Relaxed structures: P-3m1 La2O3(0001) on Fd-3m Si(111)

7 cells of La2O3(0001) on 7 of Si(111), with [5-1-40] along [2-31]; the film is strained by −2.1% and −2.1% in the plane and +2.8% along its normal. The learned potential PET-MAD placed the film on the substrate, for up to three pairs of terminations. DFT then relaxed up to 6 Å on each side of the interface, with the rest of the substrate held and the rest of the film rigid, and the same atoms of each slab alone.

The interface (7 H, 42 La, 63 O and 112 Si atoms), relaxed in r2SCAN+rVV10:
224
Lattice="-1.9202 9.9774 0 -7.6806 -6.6516 0 0 0 57.6" pbc="T T F"
H -5.749 -3.32 7.111
H -7.669 0.006 7.111
H -3.829 0.006 7.111
H -9.589 3.332 7.111
H -5.749 3.332 7.111
H -1.909 3.332 7.111
H -3.829 6.657 7.111
Si -5.752 -3.322 8.605
Si -7.672 0.004 8.605
Si -3.832 0.004 8.605
Si -9.592 3.33 8.605
Si -5.752 3.33 8.605
Si -1.911 3.33 8.605
Si -3.832 6.655 8.605
Si -7.673 -2.215 9.361
Si -3.833 -2.215 9.361
Si -5.753 1.111 9.361
Si -1.913 1.111 9.361
Si -7.673 4.437 9.361
Si -3.833 4.437 9.361
Si -1.912 7.763 9.361
Si -7.671 -2.214 11.71
Si -3.831 -2.214 11.71
Si -5.751 1.112 11.71
Si -1.911 1.112 11.71
Si -7.671 4.438 11.71
Si -3.831 4.438 11.71
Si -1.911 7.764 11.71
Si -7.671 -4.431 12.489
Si -5.751 -1.106 12.489
Si -1.911 -1.106 12.489
Si -7.671 2.22 12.489
Si -3.831 2.22 12.489
Si -5.751 5.546 12.489
Si -1.91 5.546 12.489
Si -7.681 -4.434 14.836
Si -5.76 -1.109 14.836
Si -1.92 -1.109 14.836
Si -7.681 2.217 14.836
Si -3.84 2.217 14.836
Si -5.76 5.543 14.836
Si -1.92 5.543 14.836
Si -5.76 -3.326 15.62
Si -7.681 0 15.62
Si -3.84 0 15.62
Si 0 0 15.62
Si -5.76 3.326 15.62
Si -1.92 3.326 15.62
Si -3.84 6.652 15.62
Si -5.76 -3.326 17.972
Si -7.681 0 17.972
Si -3.84 0 17.972
Si 0 0 17.972
Si -5.76 3.326 17.972
Si -1.92 3.326 17.972
Si -3.84 6.652 17.972
Si -7.681 -2.217 18.756
Si -3.84 -2.217 18.756
Si -5.76 1.109 18.756
Si -1.92 1.109 18.756
Si -7.681 4.434 18.756
Si -3.84 4.434 18.756
Si -1.92 7.76 18.756
Si -7.681 -2.217 21.107
Si -3.84 -2.217 21.107
Si -5.76 1.109 21.107
Si -1.92 1.109 21.107
Si -7.681 4.434 21.107
Si -3.84 4.434 21.107
Si -1.92 7.76 21.107
Si -7.681 -4.434 21.891
Si -5.76 -1.109 21.891
Si -1.92 -1.109 21.891
Si -7.681 2.217 21.891
Si -3.84 2.217 21.891
Si -5.76 5.543 21.891
Si -1.92 5.543 21.891
Si -7.681 -4.434 24.243
Si -5.76 -1.109 24.243
Si -1.92 -1.109 24.243
Si -7.681 2.217 24.243
Si -3.84 2.217 24.243
Si -5.76 5.543 24.243
Si -1.92 5.543 24.243
Si -5.76 -3.326 25.027
Si -7.681 0 25.027
Si -3.84 0 25.027
Si 0 0 25.027
Si -5.76 3.326 25.027
Si -1.92 3.326 25.027
Si -3.84 6.652 25.027
Si -9.596 3.324 27.346
Si -5.775 -3.304 27.402
Si -7.648 -0.002 27.402
Si -3.848 -0.031 27.404
Si -5.773 3.317 27.379
Si -1.908 3.313 27.376
Si -3.834 6.663 27.38
Si -1.919 1.08 28.12
Si -7.7 4.447 28.122
Si -3.838 4.431 28.093
Si -1.896 7.771 28.121
Si -7.706 -2.209 28.224
Si -3.84 -2.248 28.234
Si -5.736 1.121 28.232
Si -3.829 4.426 30.421
Si -1.838 0.981 30.453
Si -7.804 4.43 30.454
Si -1.828 7.868 30.454
Si -3.803 -2.269 30.634
Si -7.714 -2.223 30.62
Si -5.717 1.132 30.63
Si -3.653 2.218 31.238
Si -5.826 5.376 31.24
Si -2.002 5.68 31.235
Si -5.752 -1.122 31.332
Si -7.767 -4.458 31.421
Si -1.84 -1.194 31.416
Si -7.632 2.305 31.419
O -3.33 2.352 32.897
O -5.877 5.022 32.898
O -2.284 5.894 32.894
La -6.148 -4.987 34.138
La -2.207 0.475 34.136
La -8.912 1.157 34.135
La -5.329 2.722 34.2
La -1.619 3.982 34.205
La -4.559 6.566 34.202
O -7.047 -2.952 34.427
O -3.525 -1.321 34.396
O -6.7 0.912 34.411
La -5.754 -1.119 34.499
O -9.595 3.317 34.513
O -3.837 4.422 35.487
O -4.575 -3.585 35.578
O -8.489 -0.9 35.58
O -4.21 1.127 35.579
O -1.19 2.159 35.791
O -7.12 3.257 35.787
O -3.209 7.858 35.792
La -1.922 9.967 37.144
La -7.254 -2.92 37.184
La -3.455 -1.511 37.184
La -6.575 1.073 37.183
La -3.041 2.352 37.318
La -6.034 4.766 37.317
La -2.447 6.154 37.318
O -5.761 -1.12 37.451
O -6.378 -4.903 37.919
O -2.175 0.237 37.923
O -8.728 1.308 37.921
O -5.239 2.676 38.051
O -1.63 4.087 38.051
O -4.655 6.508 38.051
O -7.133 -2.861 39.777
O -3.567 -1.436 39.777
O -6.584 0.94 39.777
O -3.018 2.365 39.777
O -6.036 4.741 39.777
O -2.47 6.166 39.777
O -1.921 9.967 39.777
La -6.31 -4.92 40.47
La -5.761 -1.119 40.47
La -2.195 0.306 40.47
La -8.778 1.256 40.47
La -5.212 2.681 40.47
La -1.646 4.107 40.47
La -4.664 6.482 40.47
O -4.937 -3.178 42.01
O -7.955 -0.802 42.01
O -4.388 0.623 42.01
O -0.822 2.049 42.01
O -7.406 2.999 42.01
O -3.84 4.424 42.01
O -3.291 8.225 42.01
La -7.131 -2.861 43.552
La -3.565 -1.436 43.552
La -6.583 0.94 43.552
La -3.017 2.365 43.552
La -6.034 4.741 43.552
La -2.468 6.166 43.552
La -1.919 9.967 43.552
O -6.309 -4.92 44.244
O -5.76 -1.119 44.244
O -2.194 0.306 44.244
O -8.777 1.256 44.244
O -5.211 2.682 44.244
O -1.645 4.107 44.244
O -4.663 6.482 44.244
O -7.132 -2.86 46.012
O -3.566 -1.434 46.012
O -6.583 0.941 46.012
O -3.017 2.367 46.012
O -6.035 4.742 46.012
O -2.469 6.168 46.012
O -1.92 9.969 46.012
La -6.312 -4.921 46.718
La -5.763 -1.12 46.718
La -2.197 0.305 46.718
La -8.781 1.256 46.718
La -5.215 2.681 46.718
La -1.649 4.106 46.718
La -4.666 6.482 46.718
O -4.934 -3.17 48.254
O -7.952 -0.794 48.254
O -4.386 0.631 48.254
O -0.819 2.057 48.254
O -7.403 3.007 48.254
O -3.837 4.432 48.254
O -3.288 8.233 48.254
La -7.133 -2.861 49.82
La -3.567 -1.435 49.82
La -6.584 0.94 49.82
La -3.018 2.365 49.82
La -6.036 4.741 49.82
La -2.47 6.166 49.82
La -1.921 9.967 49.82
O -6.309 -4.919 50.504
O -5.761 -1.118 50.504
O -2.195 0.307 50.504
O -8.778 1.257 50.504
O -5.212 2.683 50.504
O -1.646 4.108 50.504
O -4.663 6.484 50.504

The strained slab of P-3m1 La2O3(0001) alone (42 La and 63 O atoms), relaxed in r2SCAN+rVV10:
105
Lattice="-1.9202 9.9774 0 -7.6806 -6.6516 0 0 0 30.24" pbc="T T F"
O -7.144 -2.865 6.65
O -3.578 -1.439 6.65
O -6.595 0.936 6.65
O -3.029 2.362 6.65
O -6.047 4.737 6.65
O -2.481 6.162 6.65
O -1.932 9.963 6.65
La -6.321 -4.923 7.316
La -5.773 -1.123 7.316
La -2.207 0.303 7.316
La -8.79 1.253 7.316
La -5.224 2.678 7.316
La -1.658 4.104 7.316
La -4.675 6.479 7.316
O -4.949 -3.182 8.866
O -7.966 -0.807 8.866
O -4.4 0.619 8.866
O -0.834 2.044 8.866
O -7.418 2.994 8.866
O -3.852 4.42 8.866
O -3.303 8.221 8.866
La -7.144 -2.865 10.4
La -3.578 -1.44 10.4
La -6.596 0.936 10.4
La -3.03 2.361 10.4
La -6.047 4.736 10.4
La -2.481 6.162 10.4
La -1.933 9.963 10.4
O -6.321 -4.924 11.097
O -5.773 -1.123 11.097
O -2.207 0.302 11.097
O -8.79 1.252 11.097
O -5.224 2.678 11.097
O -1.658 4.103 11.097
O -4.675 6.478 11.097
O -7.144 -2.865 12.886
O -3.579 -1.44 12.886
O -6.596 0.936 12.886
O -3.03 2.361 12.886
O -6.047 4.737 12.886
O -2.481 6.162 12.886
O -1.933 9.963 12.886
La -6.321 -4.924 13.578
La -5.773 -1.124 13.578
La -2.207 0.302 13.578
La -8.79 1.252 13.578
La -5.224 2.677 13.578
La -1.658 4.103 13.578
La -4.675 6.478 13.578
O -4.949 -3.182 15.119
O -7.966 -0.806 15.119
O -4.4 0.619 15.119
O -0.834 2.045 15.119
O -7.417 2.995 15.119
O -3.851 4.42 15.119
O -3.303 8.221 15.119
La -7.143 -2.865 16.661
La -3.577 -1.44 16.661
La -6.594 0.936 16.661
La -3.028 2.361 16.661
La -6.046 4.737 16.661
La -2.48 6.162 16.661
La -1.931 9.963 16.661
O -6.32 -4.925 17.353
O -5.771 -1.123 17.353
O -2.205 0.302 17.353
O -8.789 1.252 17.353
O -5.223 2.677 17.353
O -1.657 4.103 17.353
O -4.674 6.478 17.353
O -7.143 -2.864 19.121
O -3.577 -1.438 19.121
O -6.595 0.937 19.121
O -3.029 2.363 19.121
O -6.046 4.738 19.121
O -2.48 6.163 19.121
O -1.931 9.964 19.121
La -6.323 -4.925 19.827
La -5.775 -1.124 19.827
La -2.209 0.301 19.827
La -8.792 1.251 19.827
La -5.226 2.677 19.827
La -1.66 4.102 19.827
La -4.678 6.478 19.827
O -4.946 -3.174 21.363
O -7.963 -0.798 21.363
O -4.397 0.627 21.363
O -0.831 2.052 21.363
O -7.414 3.003 21.363
O -3.848 4.428 21.363
O -3.3 8.229 21.363
La -7.145 -2.865 22.929
La -3.579 -1.439 22.929
La -6.596 0.936 22.929
La -3.03 2.361 22.929
La -6.047 4.737 22.929
La -2.481 6.162 22.929
La -1.933 9.963 22.929
O -6.321 -4.923 23.613
O -5.772 -1.122 23.613
O -2.206 0.303 23.613
O -8.79 1.253 23.613
O -5.224 2.678 23.613
O -1.658 4.104 23.613
O -4.675 6.479 23.613
